AgY3As2Te2 (P-4m2)

This crystal was modelled from AgIn3As2Te2 (P-4m2; itself a constructed crystal) by replacing In by Y.

How was it computed?
r2SCAN: meta-GGA DFT (VASP), gave the structure
HSE06: hybrid DFT (VASP), at the r2SCAN geometry
PBEsol: plane-wave DFT (VASP), relaxed for itself

Computing times, on virtual CPUs of a shared Intel Xeon server
Method | k-points | One run
r2SCAN (VASP) | 9×9×3 | not given
r2SCAN (GPAW) | 9×9×3 | 5.5 min on 8 CPUs
PBEsol (VASP) | 9×9×3 | not given
revTPSS (VASP) | 9×9×3 | not given
LC-ωPBE (VASP) | 5×5×2 | not given
HSE06 (VASP) | 5×5×2 | not given
One run is the wall time to compute the 8-atom cell from scratch, at fixed geometry with those k-points, plus any analysis of its bands, orbitals and charges, which differs between methods.

The cell's proportions changed by 70% as it relaxed. A machine-learned potential finds that this structure, once disturbed, distorts and gains at least 237 meV per atom. Spin-orbit coupling is left out of the properties listed below, though the crystal holds Te.

Where are the atoms?
The crystal is tetragonal (P-4m2). Its primitive cell in fractional coordinates:
a, b, c = 5.171, 5.171, 9.525 Å; α, β, γ = 90°, 90°, 90°
As 0 0.5 0.4013
As 0.5 0 0.5987
Ag 0 0 0
Y 0 0 0.5
Y 0.5 0.5 0.2912
Y 0.5 0.5 0.7088
Te 0 0.5 0.8657
Te 0.5 0 0.1343

Ag has 4 Te at 2.88 Å.

What is known of its stability?
At 0 K, the machine-learned potential PET-MAD-S 1.6 finds it unstable against strain.

What does the calculation predict?
Property | r2SCAN | HSE06 | PBEsol
Band gap (eV) | 1.30 | 1.68 | 0.62
Formation energy (eV/atom) | −1.117 | n/a | −0.866
Volume per atom (Å³) | 31.84 | n/a | 29.49
Harmonic-mean electron mass (m_e) | 1.063 | n/a | n/a
Harmonic-mean hole mass (m_e) | 0.95 | n/a | 0.62

In r2SCAN the gap is indirect; the valence edge is mainly Te p and Ag d; the conduction edge is mainly Y d. LC-ωPBE typically makes a semiconductor's gap 4.5 eV too wide. The hybrid LC-ωPBE in the program VASP disagrees on the band gap, giving 6.05 eV.